Relaxed crystal structures

Li2GaBS4 (I-4), relaxed in r2SCAN+rVV10:
{"group": "I-4", "cell": {"a": 5.457, "c": 9.25}, "sites": [["Li", "2a", 0, 0, 0], ["Li", "2c", 0, 0.5, 0.25], ["Ga", "2b", 0, 0, 0.5], ["B", "2d", 0, 0.5, 0.75], ["S", "8g", 0.2036, 0.2831, 0.6355]]}
